Relaxed surfaces of TiV2C3 (C2/m)

Miller indices refer to the conventional cell with roughly a = 5.2 Å, b = 8.9 Å, c = 5.2 Å, beta = 109.4°. A slab's termination, or an adsorbate's site, needn't be the most stable one. Unless it was free, the lattice is the bulk crystal's, which may come from another functional.

A (131) slab with OH added as an adsorbate (30 C, 1 H, 1 O, 10 Ti and 20 V atoms), relaxed in RPBE with the first 36 atoms held:
62
Lattice="6.6982 0 0 -2.6856 8.0322 0 0 0 23.2288" pbc="T T F"
C 6.648 0.019 6.055
C 4.041 1.352 6.095
C 1.326 2.717 6.102
C 5.356 3.98 6.083
C 2.63 5.344 6.129
C 0.034 6.672 6.087
Ti 2.001 0.68 6.175
Ti 4.673 6.016 6.18
V 6.008 2.018 6.298
V 3.318 3.35 6.302
V 0.679 4.682 6.302
V 1.994 7.355 6.285
C -0.661 1.997 8.236
C 3.306 3.361 8.239
C 0.687 4.697 8.207
C 4.669 6.044 8.245
C 1.994 7.341 8.209
C 1.976 0.668 8.252
Ti 3.993 1.327 8.295
V 1.334 2.599 8.291
Ti 5.339 4.039 8.3
V 2.722 5.389 8.297
V -0.101 6.747 8.309
V -2.653 8.021 8.301
C 0.011 0.008 10.335
C 1.332 2.661 10.332
V 3.326 3.345 10.346
V 2.008 0.678 10.382
C 4.001 1.362 10.397
V 6.016 2.011 10.364
C 5.323 4.015 10.394
Ti 0.659 4.688 10.359
C 2.691 5.347 10.359
V 4.673 6.028 10.364
C -0.043 6.708 10.37
Ti 1.989 7.367 10.369
V 3.985 1.462 12.439
V 5.277 4.016 12.433
V 2.754 5.278 12.419
V -0.066 6.665 12.429
Ti 4.003 8.022 12.424
C 2.027 0.665 12.489
C 5.993 2.031 12.489
Ti 1.362 2.705 12.453
C 3.361 3.358 12.505
C 0.657 4.714 12.514
C 4.674 6.006 12.482
C 1.956 7.359 12.511
V 2.009 0.664 14.425
V -0.668 2.009 14.428
V 0.641 4.706 14.437
V 1.967 7.373 14.412
Ti 4.665 6.036 14.543
C 6.672 0.04 14.626
C 4.008 1.289 14.62
C 1.269 2.663 14.641
C 2.6 5.396 14.633
C 0.012 6.709 14.58
C -1.304 4.008 14.66
Ti 3.315 3.329 14.966
O 3.309 3.328 16.824
H 2.555 3.149 17.404

A (131) slab with OH added as an adsorbate (30 C, 1 H, 1 O, 10 Ti and 20 V atoms), relaxed in RPBE with the first 36 atoms held:
62
Lattice="6.6982 0 0 -2.6856 8.0322 0 0 0 23.2288" pbc="T T F"
C 6.648 0.019 6.055
C 4.041 1.352 6.095
C 1.326 2.717 6.102
C 5.356 3.98 6.083
C 2.63 5.344 6.129
C 0.034 6.672 6.087
Ti 2.001 0.68 6.175
Ti 4.673 6.016 6.18
V 6.008 2.018 6.298
V 3.318 3.35 6.302
V 0.679 4.682 6.302
V 1.994 7.355 6.285
C -0.661 1.997 8.236
C 3.306 3.361 8.239
C 0.687 4.697 8.207
C 4.669 6.044 8.245
C 1.994 7.341 8.209
C 1.976 0.668 8.252
Ti 3.993 1.327 8.295
V 1.334 2.599 8.291
Ti 5.339 4.039 8.3
V 2.722 5.389 8.297
V -0.101 6.747 8.309
V -2.653 8.021 8.301
C 0.011 0.008 10.335
C 1.332 2.661 10.332
V 3.326 3.345 10.346
V 2.008 0.678 10.382
C 4.001 1.362 10.397
V 6.016 2.011 10.364
C 5.323 4.015 10.394
Ti 0.659 4.688 10.359
C 2.691 5.347 10.359
V 4.673 6.028 10.364
C -0.043 6.708 10.37
Ti 1.989 7.367 10.369
V 3.956 1.386 12.449
Ti 1.349 2.665 12.444
V 5.302 4.032 12.426
V 2.736 5.315 12.419
V -0.075 6.714 12.423
Ti 0.025 0.001 12.452
C 2.029 0.66 12.507
C 5.99 2.027 12.492
C 3.354 3.351 12.476
C 0.653 4.712 12.508
C 4.679 6.014 12.482
C 1.965 7.361 12.52
V 5.999 2.02 14.425
V 0.647 4.699 14.423
V 1.98 7.368 14.429
Ti 4.67 6.035 14.545
C 4.015 1.314 14.627
C 1.266 2.718 14.624
Ti 3.322 3.354 14.553
C 2.612 5.386 14.625
C 0.024 6.692 14.58
C 6.637 0.035 14.652
V 2.023 0.671 14.727
C -1.323 4.005 14.652
O 2 0.688 16.606
H 1.14 0.501 17.016

A (131) slab (30 C, 10 Ti and 20 V atoms), relaxed in RPBE with the first 36 atoms held:
60
Lattice="6.6982 0 0 -2.6856 8.0322 0 0 0 23.2288" pbc="T T F"
C 6.648 0.019 6.055
C 4.041 1.352 6.095
C 1.326 2.717 6.102
C 5.356 3.98 6.083
C 2.63 5.344 6.129
C 0.034 6.672 6.087
Ti 2.001 0.68 6.175
Ti 4.673 6.016 6.18
V 6.008 2.018 6.298
V 3.318 3.35 6.302
V 0.679 4.682 6.302
V 1.994 7.355 6.285
C -0.661 1.997 8.236
C 3.306 3.361 8.239
C 0.687 4.697 8.207
C 4.669 6.044 8.245
C 1.994 7.341 8.209
C 1.976 0.668 8.252
Ti 3.993 1.327 8.295
V 1.334 2.599 8.291
Ti 5.339 4.039 8.3
V 2.722 5.389 8.297
V -0.101 6.747 8.309
V -2.653 8.021 8.301
C 0.011 0.008 10.335
C 1.332 2.661 10.332
V 3.326 3.345 10.346
V 2.008 0.678 10.382
C 4.001 1.362 10.397
V 6.016 2.011 10.364
C 5.323 4.015 10.394
Ti 0.659 4.688 10.359
C 2.691 5.347 10.359
V 4.673 6.028 10.364
C -0.043 6.708 10.37
Ti 1.989 7.367 10.369
V 3.998 1.422 12.44
Ti 1.34 2.694 12.435
V 5.302 4.031 12.429
V 2.749 5.307 12.423
V -0.073 6.665 12.434
Ti 4.007 8.017 12.43
C 2.027 0.662 12.491
C 5.994 2.026 12.494
C 3.357 3.354 12.478
C 0.654 4.713 12.52
C 4.678 6.01 12.485
C 1.961 7.357 12.524
V 2.015 0.672 14.43
V 6.022 2.003 14.434
V 0.652 4.699 14.446
V 1.969 7.372 14.431
C 6.676 0.042 14.647
C 4.009 1.305 14.63
C 1.292 2.67 14.636
Ti 3.332 3.342 14.555
C 2.613 5.383 14.644
Ti 4.673 6.038 14.552
C 0.018 6.71 14.601
C -1.315 4.004 14.676
